Relaxed structures: SrCaMg4Al4N8

Biaxial strain was applied to SrCaMg4Al4N8 in the (001) plane. Positive strain is tensile. Indices refer to the conventional cell of the ordered crystal (P1). The atoms and the rest of the lattice relaxed, so that the only stress is the imposed one.

SrCaMg4Al4N8 (P1), relaxed in vdW-DF2 (VASP):
18
Lattice="0.416 -6.0864 0.0062 -6.0897 0.0041 0.0001 1.8239 -1.7082 -6.1887" pbc="T T T"
Sr -3.63 -7.666 -6.157
Al -0.429 -6.355 -5.569
N 1.169 -5.337 -5.363
Al -3.115 -4.565 -5.043
N -0.372 -2.02 -4.932
N -1.886 -5.838 -4.339
Mg 0.469 -3.755 -4.214
N -3.582 -3.135 -3.782
Mg -1.964 -1.914 -3.633
Ca -4.736 -6.833 -3.108
Al -1.347 -5.503 -2.475
N 0.268 -4.502 -2.292
Al -4.016 -3.712 -1.972
N -1.248 -1.176 -1.864
N -2.789 -4.988 -1.245
Mg -0.424 -2.914 -1.127
N -4.477 -2.302 -0.692
Mg -2.842 -1.075 -0.56

SrCaMg4Al4N8 (P1), +0.75% biaxial strain in the (001) plane, relaxed in HSE06 (VASP):
18
Lattice="0.412 -6.0243 -0.0008 -6.0275 0.0043 0.0057 1.811 -1.6976 -6.0659" pbc="T T T"
Sr -3.605 -7.594 -6.029
Al -0.417 -6.296 -5.464
N 1.176 -5.31 -5.249
Al -3.08 -4.521 -4.948
N -0.354 -1.997 -4.826
N -1.853 -5.778 -4.263
Mg 0.463 -3.733 -4.139
N -3.546 -3.105 -3.717
Mg -1.941 -1.894 -3.559
Ca -4.688 -6.762 -3.036
Al -1.327 -5.449 -2.431
N 0.28 -4.476 -2.239
Al -3.978 -3.674 -1.935
N -1.228 -1.157 -1.815
N -2.754 -4.933 -1.23
Mg -0.427 -2.896 -1.11
N -4.438 -2.272 -0.689
Mg -2.818 -1.056 -0.545

SrCaMg4Al4N8 (P1), +0.75% biaxial strain in the (001) plane, relaxed in PBEsol (VASP):
18
Lattice="0.409 -6.02 -0.0042 -6.0466 0 0.0026 1.8125 -1.6988 -6.0706" pbc="T T T"
Sr -3.633 -7.603 -6.04
Al -0.421 -6.29 -5.472
N 1.19 -5.323 -5.247
Al -3.093 -4.516 -4.957
N -0.355 -2.001 -4.828
N -1.851 -5.764 -4.271
Mg 0.451 -3.744 -4.144
N -3.577 -3.092 -3.732
Mg -1.957 -1.897 -3.565
Ca -4.725 -6.782 -3.044
Al -1.332 -5.441 -2.437
N 0.292 -4.488 -2.235
Al -3.992 -3.67 -1.942
N -1.229 -1.159 -1.817
N -2.753 -4.92 -1.234
Mg -0.44 -2.906 -1.112
N -4.469 -2.258 -0.702
Mg -2.833 -1.058 -0.55

SrCaMg4Al4N8 (P1), +0.75% biaxial strain in the (001) plane, relaxed in r2SCAN (VASP):
18
Lattice="0.4155 -6.0304 0.0001 -6.0234 0.008 0.0072 1.8124 -1.6993 -6.0738" pbc="T T T"
Sr -3.586 -7.595 -6.034
Al -0.414 -6.302 -5.47
N 1.175 -5.31 -5.258
Al -3.076 -4.522 -4.953
N -0.352 -1.997 -4.832
N -1.855 -5.788 -4.266
Mg 0.466 -3.733 -4.143
N -3.54 -3.108 -3.719
Mg -1.935 -1.893 -3.562
Ca -4.667 -6.762 -3.036
Al -1.325 -5.454 -2.434
N 0.278 -4.476 -2.244
Al -3.974 -3.675 -1.936
N -1.226 -1.156 -1.818
N -2.755 -4.944 -1.23
Mg -0.424 -2.897 -1.112
N -4.432 -2.275 -0.687
Mg -2.813 -1.055 -0.545

SrCaMg4Al4N8 (P1), +0.75% biaxial strain in the (001) plane, relaxed in vdW-DF2 (VASP):
18
Lattice="0.4193 -6.1324 0.002 -6.1349 0.0043 0.003 1.8405 -1.7254 -6.1664" pbc="T T T"
Sr -3.664 -7.726 -6.127
Al -0.425 -6.408 -5.553
N 1.181 -5.386 -5.343
Al -3.133 -4.609 -5.026
N -0.372 -2.034 -4.906
N -1.892 -5.886 -4.333
Mg 0.483 -3.784 -4.205
N -3.6 -3.169 -3.775
Mg -1.98 -1.931 -3.617
Ca -4.788 -6.882 -3.088
Al -1.354 -5.546 -2.47
N 0.27 -4.539 -2.283
Al -4.044 -3.745 -1.966
N -1.259 -1.181 -1.85
N -2.807 -5.026 -1.248
Mg -0.421 -2.933 -1.128
N -4.508 -2.32 -0.697
Mg -2.869 -1.081 -0.556

SrCaMg4Al4N8 (P1), +1.5% biaxial strain in the (001) plane, relaxed in HSE06 (VASP):
18
Lattice="0.4151 -6.0691 -0.0056 -6.0724 0.0043 0.0086 1.8274 -1.7148 -6.0427" pbc="T T T"
Sr -3.64 -7.653 -5.998
Al -0.413 -6.348 -5.447
N 1.189 -5.357 -5.229
Al -3.098 -4.564 -4.931
N -0.354 -2.012 -4.799
N -1.86 -5.824 -4.256
Mg 0.476 -3.761 -4.129
N -3.565 -3.138 -3.71
Mg -1.958 -1.911 -3.543
Ca -4.739 -6.811 -3.016
Al -1.333 -5.491 -2.426
N 0.282 -4.512 -2.23
Al -4.006 -3.707 -1.928
N -1.239 -1.161 -1.8
N -2.771 -4.97 -1.233
Mg -0.424 -2.915 -1.112
N -4.47 -2.29 -0.695
Mg -2.845 -1.062 -0.542

SrCaMg4Al4N8 (P1), +1.5% biaxial strain in the (001) plane, relaxed in PBEsol (VASP):
18
Lattice="0.412 -6.0648 -0.009 -6.0916 0 0.0056 1.829 -1.716 -6.0465" pbc="T T T"
Sr -3.669 -7.663 -6.009
Al -0.416 -6.342 -5.454
N 1.203 -5.371 -5.225
Al -3.112 -4.56 -4.939
N -0.355 -2.015 -4.8
N -1.857 -5.81 -4.265
Mg 0.465 -3.772 -4.134
N -3.596 -3.125 -3.724
Mg -1.974 -1.913 -3.549
Ca 1.315 -6.832 -3.029
Al -1.337 -5.483 -2.432
N 0.295 -4.524 -2.226
Al -4.021 -3.703 -1.934
N -1.24 -1.163 -1.801
N -2.77 -4.956 -1.238
Mg -0.437 -2.924 -1.113
N -4.501 -2.277 -0.708
Mg -2.861 -1.063 -0.546

SrCaMg4Al4N8 (P1), +1.5% biaxial strain in the (001) plane, relaxed in r2SCAN (VASP):
18
Lattice="0.4185 -6.0753 -0.0039 -6.0682 0.0081 0.0097 1.8282 -1.7159 -6.0506" pbc="T T T"
Sr -3.621 -7.653 -6.003
Al -0.41 -6.354 -5.452
N 1.188 -5.357 -5.237
Al -3.094 -4.565 -4.935
N -0.352 -2.011 -4.806
N -1.862 -5.834 -4.259
Mg 0.479 -3.761 -4.134
N -3.559 -3.14 -3.711
Mg -1.952 -1.91 -3.546
Ca -4.718 -6.81 -3.016
Al -1.331 -5.496 -2.428
N 0.281 -4.512 -2.235
Al -4.002 -3.708 -1.93
N -1.236 -1.16 -1.803
N -2.773 -4.981 -1.232
Mg -0.421 -2.915 -1.113
N -4.464 -2.293 -0.692
Mg -2.84 -1.06 -0.541

SrCaMg4Al4N8 (P1), +1.5% biaxial strain in the (001) plane, relaxed in vdW-DF2 (VASP):
18
Lattice="0.4224 -6.1781 -0.0028 -6.1806 0.0043 0.006 1.8572 -1.7429 -6.1451" pbc="T T T"
Sr -3.699 -7.785 -6.097
Al -0.422 -6.461 -5.539
N 1.194 -5.434 -5.324
Al -3.15 -4.652 -5.011
N -0.372 -2.049 -4.882
N -1.899 -5.932 -4.327
Mg 0.496 -3.814 -4.196
N -3.619 -3.203 -3.768
Mg -1.996 -1.95 -3.602
Ca 1.339 -6.935 -3.075
Al -1.361 -5.589 -2.466
N 0.272 -4.576 -2.275
Al -4.071 -3.778 -1.96
N -1.27 -1.186 -1.836
N -2.824 -5.063 -1.251
Mg -0.418 -2.954 -1.129
N -4.54 -2.34 -0.703
Mg -2.896 -1.087 -0.553

SrCaMg4Al4N8 (P1), +2.25% biaxial strain in the (001) plane, relaxed in HSE06 (VASP):
18
Lattice="0.4181 -6.114 -0.0106 -6.1173 0.0044 0.0118 1.8439 -1.7323 -6.0205" pbc="T T T"
Sr -3.676 -7.711 -5.968
Al -0.409 -6.401 -5.432
N 1.202 -5.405 -5.209
Al -3.116 -4.607 -4.914
N -0.354 -2.026 -4.773
N -1.866 -5.87 -4.251
Mg 0.49 -3.79 -4.121
N -3.583 -3.172 -3.702
Mg -1.974 -1.928 -3.527
Ca 1.326 -6.862 -3.009
Al -1.339 -5.533 -2.421
N 0.285 -4.549 -2.222
Al -4.033 -3.74 -1.922
N -1.25 -1.166 -1.785
N -2.788 -5.007 -1.237
Mg -0.42 -2.934 -1.113
N -4.501 -2.31 -0.7
Mg -2.873 -1.067 -0.538

SrCaMg4Al4N8 (P1), +2.25% biaxial strain in the (001) plane, relaxed in PBEsol (VASP):
18
Lattice="0.4151 -6.1097 -0.0146 -6.1367 0 0.0095 1.8462 -1.7338 -6.0239" pbc="T T T"
Sr -3.705 -7.722 -5.977
Al -0.411 -6.395 -5.438
N 1.217 -5.419 -5.206
Al -3.13 -4.604 -4.922
N -0.354 -2.03 -4.774
N -1.863 -5.857 -4.259
Mg 0.479 -3.801 -4.126
N -3.613 -3.16 -3.716
Mg -1.99 -1.931 -3.532
Ca 1.309 -6.88 -3.012
Al -1.342 -5.525 -2.427
N 0.297 -4.561 -2.218
Al -4.048 -3.737 -1.927
N -1.251 -1.168 -1.786
N -2.787 -4.993 -1.242
Mg -0.433 -2.944 -1.115
N -4.533 -2.296 -0.713
Mg -2.889 -1.068 -0.542

SrCaMg4Al4N8 (P1), +2.25% biaxial strain in the (001) plane, relaxed in r2SCAN (VASP):
18
Lattice="0.4216 -6.1202 -0.0085 -6.113 0.0082 0.0127 1.8446 -1.7329 -6.0286" pbc="T T T"
Sr -3.656 -7.711 -5.973
Al -0.407 -6.407 -5.437
N 1.2 -5.404 -5.218
Al -3.112 -4.608 -4.919
N -0.352 -2.025 -4.78
N -1.869 -5.88 -4.253
Mg 0.493 -3.79 -4.125
N -3.578 -3.174 -3.704
Mg -1.969 -1.927 -3.531
Ca -4.769 -6.857 -2.997
Al -1.337 -5.538 -2.423
N 0.283 -4.548 -2.227
Al -4.029 -3.741 -1.923
N -1.247 -1.165 -1.789
N -2.79 -5.018 -1.236
Mg -0.418 -2.934 -1.114
N -4.496 -2.313 -0.697
Mg -2.867 -1.066 -0.538

SrCaMg4Al4N8 (P1), +2.25% biaxial strain in the (001) plane, relaxed in vdW-DF2 (VASP):
18
Lattice="0.4255 -6.2237 -0.0079 -6.2262 0.0043 0.0092 1.874 -1.7607 -6.1246" pbc="T T T"
Sr -3.736 -7.843 -6.068
Al -0.419 -6.514 -5.525
N 1.207 -5.482 -5.306
Al -3.167 -4.695 -4.996
N -0.372 -2.064 -4.858
N -1.905 -5.979 -4.322
Mg 0.51 -3.844 -4.188
N -3.637 -3.238 -3.763
Mg -2.012 -1.968 -3.587
Ca 1.33 -6.982 -3.06
Al -1.368 -5.632 -2.463
N 0.274 -4.614 -2.268
Al -4.097 -3.811 -1.955
N -1.281 -1.191 -1.822
N -2.841 -5.1 -1.255
Mg -0.414 -2.974 -1.13
N -4.572 -2.361 -0.708
Mg -2.923 -1.093 -0.549

SrCaMg4Al4N8 (P1), +2.25% biaxial strain in the (001) plane, other dimensions held, relaxed in HSE06 (VASP):
18
Lattice="0.4181 -6.114 0.0033 -6.1173 0.0044 0.0034 1.8356 -1.7188 -6.0901" pbc="T T T"
Sr -3.685 -7.701 -6.047
Al -0.42 -6.387 -5.486
N 1.192 -5.388 -5.266
Al -3.123 -4.597 -4.966
N -0.363 -2.016 -4.842
N -1.87 -5.856 -4.283
Mg 0.485 -3.779 -4.155
N -3.59 -3.169 -3.733
Mg -1.978 -1.92 -3.575
Ca 1.316 -6.852 -3.052
Al -1.345 -5.527 -2.438
N 0.282 -4.541 -2.244
Al -4.034 -3.736 -1.94
N -1.252 -1.165 -1.82
N -2.786 -4.999 -1.236
Mg -0.419 -2.932 -1.114
N -4.5 -2.319 -0.692
Mg -2.868 -1.069 -0.549

SrCaMg4Al4N8 (P1), +2.25% biaxial strain in the (001) plane, other dimensions held, relaxed in PBEsol (VASP):
18
Lattice="0.4151 -6.1097 0 -6.1367 0 0 1.8368 -1.72 -6.096" pbc="T T T"
Sr -3.716 -7.713 -6.06
Al -0.423 -6.38 -5.495
N 1.206 -5.401 -5.265
Al -3.137 -4.593 -4.976
N -0.364 -2.02 -4.845
N -1.867 -5.841 -4.293
Mg 0.472 -3.79 -4.161
N -3.621 -3.156 -3.749
Mg -1.995 -1.922 -3.582
Ca 1.297 -6.87 -3.057
Al -1.348 -5.519 -2.445
N 0.294 -4.553 -2.24
Al -4.049 -3.732 -1.947
N -1.253 -1.167 -1.822
N -2.784 -4.984 -1.241
Mg -0.432 -2.941 -1.116
N -4.531 -2.306 -0.705
Mg -2.884 -1.071 -0.554

SrCaMg4Al4N8 (P1), +2.25% biaxial strain in the (001) plane, other dimensions held, relaxed in r2SCAN (VASP):
18
Lattice="0.4216 -6.1202 0.004 -6.113 0.0082 0.0056 1.8376 -1.7208 -6.098" pbc="T T T"
Sr -3.664 -7.702 -6.05
Al -0.416 -6.394 -5.491
N 1.192 -5.388 -5.276
Al -3.118 -4.598 -4.97
N -0.36 -2.017 -4.848
N -1.871 -5.868 -4.287
Mg 0.488 -3.78 -4.16
N -3.584 -3.171 -3.735
Mg -1.972 -1.919 -3.577
Ca -4.778 -6.848 -3.046
Al -1.342 -5.533 -2.441
N 0.281 -4.541 -2.249
Al -4.03 -3.737 -1.941
N -1.249 -1.164 -1.822
N -2.787 -5.01 -1.236
Mg -0.417 -2.932 -1.116
N -4.494 -2.321 -0.689
Mg -2.863 -1.068 -0.549

SrCaMg4Al4N8 (P1), +2.25% biaxial strain in the (001) plane, other dimensions held, relaxed in vdW-DF2 (VASP):
18
Lattice="0.4255 -6.2237 0.0065 -6.2262 0.0044 0.0002 1.8651 -1.7468 -6.1888" pbc="T T T"
Sr -3.744 -7.833 -6.142
Al -0.43 -6.5 -5.574
N 1.197 -5.465 -5.359
Al -3.174 -4.684 -5.043
N -0.38 -2.054 -4.921
N -1.91 -5.966 -4.352
Mg 0.505 -3.832 -4.219
N -3.645 -3.234 -3.791
Mg -2.017 -1.959 -3.631
Ca 1.321 -6.97 -3.1
Al -1.374 -5.626 -2.477
N 0.271 -4.606 -2.288
Al -4.099 -3.806 -1.971
N -1.283 -1.189 -1.854
N -2.84 -5.093 -1.254
Mg -0.412 -2.971 -1.131
N -4.57 -2.368 -0.7
Mg -2.919 -1.096 -0.559
